Relaxed structures from a DFT study of 1,3-dimethylimidazol-2-ylidene adsorbed on TiN(111), with a full layer of O in the places of the next N

They can include metastable forms and reference structures, such as a clean host or a free molecule. Learned potentials proposed many of the starting structures, and made any amorphous part.

A slab (C5H8N38O24Ti48), relaxed in r2SCAN+rVV10 with the first 48 atoms held:
123
Lattice="10.3475 0 0 -5.1737 8.9612 0 0 0 30" pbc="T T F"
O 1.725 0 5
O 6.898 0 5
O -0.862 1.494 5
O 4.311 1.494 5
O 1.725 2.987 5
O 6.898 2.987 5
O -0.862 4.481 5
O 4.311 4.481 5
O -3.449 5.974 5
O 1.725 5.974 5
O -0.862 7.468 5
O 4.311 7.468 5
Ti 3.449 0 5.95
Ti 8.623 0 5.95
Ti 0.862 1.494 5.95
Ti 6.036 1.494 5.95
Ti -1.725 2.987 5.95
Ti 3.449 2.987 5.95
Ti 0.862 4.481 5.95
Ti 6.036 4.481 5.95
Ti -1.725 5.974 5.95
Ti 3.449 5.974 5.95
Ti -4.311 7.468 5.95
Ti 0.862 7.468 5.95
N 0 0 7.17
N 5.174 0 7.17
N 2.587 1.494 7.17
N 7.761 1.494 7.17
N 0 2.987 7.17
N 5.174 2.987 7.17
N -2.587 4.481 7.17
N 2.587 4.481 7.17
N 0 5.974 7.17
N 5.174 5.974 7.17
N -2.587 7.468 7.17
N 2.587 7.468 7.17
Ti 1.725 0 8.389
Ti 6.898 0 8.389
Ti -0.862 1.494 8.389
Ti 4.311 1.494 8.389
Ti 1.725 2.987 8.389
Ti 6.898 2.987 8.389
Ti -0.862 4.481 8.389
Ti 4.311 4.481 8.389
Ti -3.449 5.974 8.389
Ti 1.725 5.974 8.389
Ti -0.862 7.468 8.389
Ti 4.311 7.468 8.389
N 8.629 0.001 9.615
N 0.862 1.487 9.616
N 6.038 1.496 9.616
N -1.718 2.976 9.596
N 3.456 3 9.594
N 0.863 4.483 9.616
N 6.036 4.488 9.615
N -1.727 5.979 9.614
N 3.456 5.978 9.615
N -4.311 7.469 9.607
N 0.85 7.469 9.595
N -1.73 8.958 9.615
Ti 2.608 1.531 10.786
Ti 7.781 1.496 10.832
Ti -0.009 2.973 10.824
Ti 5.163 3.009 10.825
Ti -2.566 4.448 10.788
Ti 2.61 4.483 10.825
Ti -0.007 5.995 10.831
Ti 2.548 7.47 10.788
Ti -0.008 8.946 10.822
Ti 5.2 6.02 10.882
Ti -2.634 7.47 10.874
Ti -5.147 8.921 10.876
N 1.745 0.038 12.029
N -3.426 5.941 12.03
N 4.271 7.472 12.029
N -0.865 1.503 12.056
N 4.312 1.508 12.051
N 1.737 2.993 12.054
N 6.909 2.984 12.056
N -0.861 4.471 12.058
N 4.31 4.476 12.055
N 1.717 5.981 12.055
N -0.852 7.469 12.053
N 1.716 8.958 12.059
Ti 3.426 0.014 13.197
Ti 0.886 1.476 13.21
Ti 6.061 4.505 13.207
Ti -1.749 5.974 13.207
Ti 3.459 6.008 13.2
Ti 3.467 8.938 13.213
Ti 6.048 1.502 13.322
Ti 0.865 4.499 13.322
Ti -1.716 3.005 13.369
Ti 3.451 2.994 13.362
Ti 0.875 7.486 13.356
O 5.181 0.003 14.237
O 7.754 1.506 14.23
O -0.001 2.999 14.229
O 5.163 2.973 14.236
O -2.586 4.479 14.245
O 2.582 4.47 14.24
O 0.014 5.978 14.233
O 2.592 1.497 14.251
O 2.587 7.466 14.255
O -0.028 0.055 14.367
O 5.143 5.924 14.369
O -2.518 7.472 14.364
Ti -4.303 7.467 14.662
H 2.794 0.473 16.424
H 3.429 6.836 16.483
H 4.215 5.271 16.734
H -1.429 7.961 16.658
C -4.258 7.453 16.809
C -2.105 8.663 17.144
C 3.963 6.22 17.206
N 5.178 6.903 17.645
N -3.301 7.968 17.615
H 3.556 0.16 18.002
H 3.334 6.05 18.077
C -3.606 7.74 18.934
C 5.561 7.066 18.953
H -2.971 8.076 19.734
H 4.97 6.701 19.774

A slab (C5H8N38O24Ti48), relaxed in r2SCAN+rVV10 with the first 48 atoms held:
123
Lattice="10.3475 0 0 -5.1737 8.9612 0 0 0 30" pbc="T T F"
O 1.725 0 5
O 6.898 0 5
O -0.862 1.494 5
O 4.311 1.494 5
O 1.725 2.987 5
O 6.898 2.987 5
O -0.862 4.481 5
O 4.311 4.481 5
O -3.449 5.974 5
O 1.725 5.974 5
O -0.862 7.468 5
O 4.311 7.468 5
Ti 3.449 0 5.95
Ti 8.623 0 5.95
Ti 0.862 1.494 5.95
Ti 6.036 1.494 5.95
Ti -1.725 2.987 5.95
Ti 3.449 2.987 5.95
Ti 0.862 4.481 5.95
Ti 6.036 4.481 5.95
Ti -1.725 5.974 5.95
Ti 3.449 5.974 5.95
Ti -4.311 7.468 5.95
Ti 0.862 7.468 5.95
N 0 0 7.17
N 5.174 0 7.17
N 2.587 1.494 7.17
N 7.761 1.494 7.17
N 0 2.987 7.17
N 5.174 2.987 7.17
N -2.587 4.481 7.17
N 2.587 4.481 7.17
N 0 5.974 7.17
N 5.174 5.974 7.17
N -2.587 7.468 7.17
N 2.587 7.468 7.17
Ti 1.725 0 8.389
Ti 6.898 0 8.389
Ti -0.862 1.494 8.389
Ti 4.311 1.494 8.389
Ti 1.725 2.987 8.389
Ti 6.898 2.987 8.389
Ti -0.862 4.481 8.389
Ti 4.311 4.481 8.389
Ti -3.449 5.974 8.389
Ti 1.725 5.974 8.389
Ti -0.862 7.468 8.389
Ti 4.311 7.468 8.389
N 3.447 0.006 9.614
N 8.63 0.004 9.614
N 0.863 1.494 9.607
N 6.024 1.495 9.595
N -1.718 2.988 9.614
N 3.444 2.984 9.616
N 0.861 4.474 9.616
N 6.037 4.483 9.616
N -1.717 5.963 9.596
N 3.456 5.987 9.594
N -4.312 7.475 9.615
N 0.863 7.47 9.616
Ti 5.167 0.021 10.831
Ti 7.721 1.496 10.788
Ti 5.165 2.971 10.822
Ti -2.567 4.483 10.832
Ti 2.608 4.518 10.786
Ti -0.009 5.96 10.824
Ti 5.162 5.995 10.825
Ti -2.566 7.435 10.788
Ti 2.61 7.47 10.825
Ti 0.026 0.045 10.881
Ti 2.539 1.496 10.875
Ti 0.027 2.947 10.876
N 9.445 1.498 12.028
N 1.745 3.025 12.029
N -3.427 8.929 12.03
N 6.889 0.007 12.055
N 4.322 1.495 12.054
N 6.889 2.984 12.058
N -0.866 4.49 12.056
N 4.312 4.494 12.052
N -3.439 5.971 12.056
N 1.736 5.98 12.054
N -0.861 7.458 12.058
N 4.309 7.463 12.055
Ti 3.424 0 13.208
Ti 8.632 0.033 13.198
Ti -1.707 2.964 13.212
Ti 3.425 3 13.199
Ti 0.886 4.463 13.21
Ti -4.287 7.492 13.206
Ti 6.047 4.489 13.322
Ti 0.864 7.485 13.321
Ti 6.048 1.511 13.356
Ti -1.716 5.992 13.369
Ti 3.45 5.981 13.362
O 5.188 0.004 14.233
O 5.181 2.99 14.237
O -2.593 4.493 14.229
O -0.002 5.986 14.229
O 5.163 5.96 14.236
O -2.586 7.466 14.245
O 2.581 7.457 14.24
O 7.761 1.492 14.255
O 2.591 4.484 14.251
O 2.654 1.498 14.368
O -0.029 3.042 14.366
O 5.142 8.909 14.366
Ti 0.868 1.492 14.662
H 2.751 3.467 16.449
H 8.567 0.849 16.453
H 3.704 1.998 16.696
H 4.189 8.251 16.703
C 0.88 1.474 16.81
C 9.1 0.234 17.178
C 3.019 2.697 17.173
N -0.042 0.923 17.632
N 1.82 1.998 17.63
H 8.464 0.055 18.042
H 3.494 3.158 18.036
C 0.317 1.095 18.946
C 1.494 1.775 18.944
H -0.288 0.732 19.757
H 2.112 2.118 19.754

A slab (C5H8N38O24Ti48), relaxed in rev-vdW-DF2 with the first 48 atoms held:
123
Lattice="10.362 0 0 -5.181 8.9737 0 0 0 30.042" pbc="T T F"
O 1.727 0 5.007
O 6.908 0 5.007
O -0.863 1.496 5.007
O 4.317 1.496 5.007
O 1.727 2.991 5.007
O 6.908 2.991 5.007
O -0.863 4.487 5.007
O 4.317 4.487 5.007
O -3.454 5.982 5.007
O 1.727 5.982 5.007
O -0.863 7.479 5.007
O 4.317 7.479 5.007
Ti 3.454 0 5.958
Ti 8.635 0 5.958
Ti 0.863 1.496 5.958
Ti 6.045 1.496 5.958
Ti -1.727 2.991 5.958
Ti 3.454 2.991 5.958
Ti 0.863 4.487 5.958
Ti 6.045 4.487 5.958
Ti -1.727 5.982 5.958
Ti 3.454 5.982 5.958
Ti -4.317 7.479 5.958
Ti 0.863 7.479 5.958
N 0 0 7.18
N 5.181 0 7.18
N 2.591 1.496 7.18
N 7.772 1.496 7.18
N 0 2.991 7.18
N 5.181 2.991 7.18
N -2.591 4.487 7.18
N 2.591 4.487 7.18
N 0 5.982 7.18
N 5.181 5.982 7.18
N -2.591 7.479 7.18
N 2.591 7.479 7.18
Ti 1.727 0 8.401
Ti 6.908 0 8.401
Ti -0.863 1.496 8.401
Ti 4.317 1.496 8.401
Ti 1.727 2.991 8.401
Ti 6.908 2.991 8.401
Ti -0.863 4.487 8.401
Ti 4.317 4.487 8.401
Ti -3.454 5.982 8.401
Ti 1.727 5.982 8.401
Ti -0.863 7.479 8.401
Ti 4.317 7.479 8.401
N 3.451 0.006 9.627
N 8.642 0.004 9.627
N 0.864 1.497 9.621
N 6.032 1.497 9.608
N -1.72 2.992 9.627
N 3.449 2.988 9.628
N 0.862 4.481 9.629
N 6.045 4.489 9.629
N -1.72 5.972 9.61
N 3.461 5.995 9.608
N -4.318 7.486 9.628
N 0.864 7.48 9.629
Ti 5.175 0.019 10.846
Ti 7.734 1.498 10.804
Ti 5.173 2.978 10.838
Ti -2.572 4.49 10.846
Ti 2.611 4.523 10.802
Ti -0.008 5.97 10.839
Ti 5.171 6.002 10.841
Ti -2.571 7.448 10.805
Ti 2.611 7.481 10.84
Ti 0.025 0.043 10.893
Ti 2.547 1.498 10.887
Ti 0.025 2.955 10.887
N 9.462 1.5 12.044
N 1.746 3.026 12.045
N -3.434 8.944 12.047
N 6.9 0.007 12.07
N 4.327 1.497 12.069
N 6.899 2.989 12.072
N -0.867 4.497 12.07
N 4.318 4.5 12.067
N -3.444 5.98 12.072
N 1.738 5.989 12.069
N -0.862 7.469 12.073
N 4.316 7.474 12.07
Ti 8.643 0.035 13.216
Ti -1.712 2.967 13.228
Ti 3.429 3.007 13.217
Ti 0.889 4.47 13.226
Ti -4.292 7.502 13.225
Ti -1.753 8.972 13.227
Ti 6.054 4.495 13.341
Ti 0.865 7.495 13.341
Ti 6.053 1.512 13.369
Ti -1.719 5.997 13.383
Ti 3.456 5.991 13.374
O 5.194 0.004 14.261
O 7.772 1.495 14.279
O 5.187 2.994 14.264
O -2.596 4.497 14.257
O 2.593 4.49 14.276
O -0.001 5.993 14.257
O 5.171 5.97 14.263
O -2.59 7.477 14.271
O 2.585 7.469 14.267
O 2.656 1.5 14.399
O -0.028 3.045 14.389
O 5.149 8.923 14.397
Ti 0.868 1.494 14.715
H 8.488 0.944 16.52
H 2.699 3.607 16.512
H 3.636 2.109 16.744
H 4.151 8.365 16.746
C 0.84 1.544 16.87
C 9.047 0.329 17.239
C 2.959 2.82 17.234
N -0.118 1.044 17.695
N 1.749 2.132 17.693
H 8.418 0.118 18.111
H 3.452 3.268 18.104
C 0.187 1.311 19.011
C 1.367 1.999 19.01
H -0.451 0.999 19.829
H 1.955 2.401 19.826

A slab (C5H8N38O24Ti48), relaxed in vdW-DF2 with the first 48 atoms held:
123
Lattice="10.6041 0 0 -5.3021 9.1834 0 0 0 30.744" pbc="T T F"
O 1.768 0 5.124
O 7.069 0 5.124
O -0.883 1.531 5.124
O 4.418 1.531 5.124
O 1.768 3.061 5.124
O 7.069 3.061 5.124
O -0.883 4.592 5.124
O 4.418 4.592 5.124
O -3.535 6.122 5.124
O 1.768 6.122 5.124
O -0.883 7.653 5.124
O 4.418 7.653 5.124
Ti 3.534 0 6.098
Ti 8.837 0 6.098
Ti 0.883 1.531 6.098
Ti 6.186 1.531 6.098
Ti -1.768 3.061 6.098
Ti 3.534 3.061 6.098
Ti 0.883 4.592 6.098
Ti 6.186 4.592 6.098
Ti -1.768 6.122 6.098
Ti 3.534 6.122 6.098
Ti -4.418 7.653 6.098
Ti 0.883 7.653 6.098
N 0 0 7.348
N 5.302 0 7.348
N 2.651 1.531 7.348
N 7.953 1.531 7.348
N 0 3.061 7.348
N 5.302 3.061 7.348
N -2.651 4.592 7.348
N 2.651 4.592 7.348
N 0 6.122 7.348
N 5.302 6.122 7.348
N -2.651 7.653 7.348
N 2.651 7.653 7.348
Ti 1.768 0 8.597
Ti 7.069 0 8.597
Ti -0.883 1.531 8.597
Ti 4.418 1.531 8.597
Ti 1.768 3.061 8.597
Ti 7.069 3.061 8.597
Ti -0.883 4.592 8.597
Ti 4.418 4.592 8.597
Ti -3.535 6.122 8.597
Ti 1.768 6.122 8.597
Ti -0.883 7.653 8.597
Ti 4.418 7.653 8.597
N 0.884 1.531 9.838
N 6.173 1.532 9.826
N -1.76 6.112 9.827
N 3.541 6.135 9.825
N 3.533 0.003 9.852
N 8.84 0.003 9.851
N -1.764 3.062 9.851
N 3.531 3.059 9.852
N 0.882 4.588 9.853
N 6.186 4.593 9.857
N -4.418 7.657 9.852
N 0.884 7.654 9.857
Ti 5.298 0.033 11.1
Ti 7.898 1.531 11.059
Ti 5.295 3.032 11.092
Ti -2.623 4.605 11.101
Ti 2.68 4.643 11.059
Ti -0.022 6.104 11.094
Ti 5.277 6.145 11.095
Ti -2.624 7.606 11.061
Ti 2.681 7.644 11.093
Ti 0.036 0.062 11.155
Ti 2.584 1.532 11.151
Ti 0.035 3.005 11.151
N 7.061 0.011 12.35
N 9.663 1.533 12.304
N 1.796 3.113 12.305
N 4.414 4.606 12.348
N -3.506 9.137 12.308
N 4.427 1.532 12.352
N 7.059 3.051 12.355
N -0.887 4.6 12.352
N -3.522 6.122 12.351
N 1.783 6.126 12.35
N -0.888 7.64 12.355
N 4.416 7.648 12.351
Ti 3.5 0.009 13.52
Ti 8.858 0.036 13.51
Ti -1.738 3.034 13.52
Ti 3.499 3.064 13.512
Ti 0.903 4.559 13.519
Ti -4.398 7.689 13.518
Ti 6.195 4.601 13.615
Ti 0.885 7.669 13.615
Ti 6.198 1.548 13.774
Ti -1.761 6.139 13.787
Ti 3.531 6.123 13.778
O 5.323 0.014 14.574
O 7.947 1.53 14.599
O 5.315 3.055 14.581
O -2.652 4.613 14.571
O 2.656 4.6 14.598
O -0.012 6.133 14.573
O 5.281 6.11 14.576
O -2.648 7.646 14.589
O 2.651 7.634 14.582
O 2.678 1.535 14.718
O -0.008 3.077 14.699
O 5.287 9.165 14.713
Ti 0.888 1.526 15.146
H 8.681 1.017 16.997
H 2.713 3.688 17.029
H 4.235 8.656 17.149
H 3.617 2.171 17.186
C 0.834 1.586 17.331
C 9.248 0.38 17.676
C 2.971 2.875 17.708
N -0.144 1.096 18.151
N 1.738 2.183 18.166
H 8.64 0.132 18.543
H 3.481 3.272 18.583
C 0.146 1.383 19.48
C 1.33 2.066 19.489
H -0.5 1.085 20.285
H 1.901 2.47 20.304
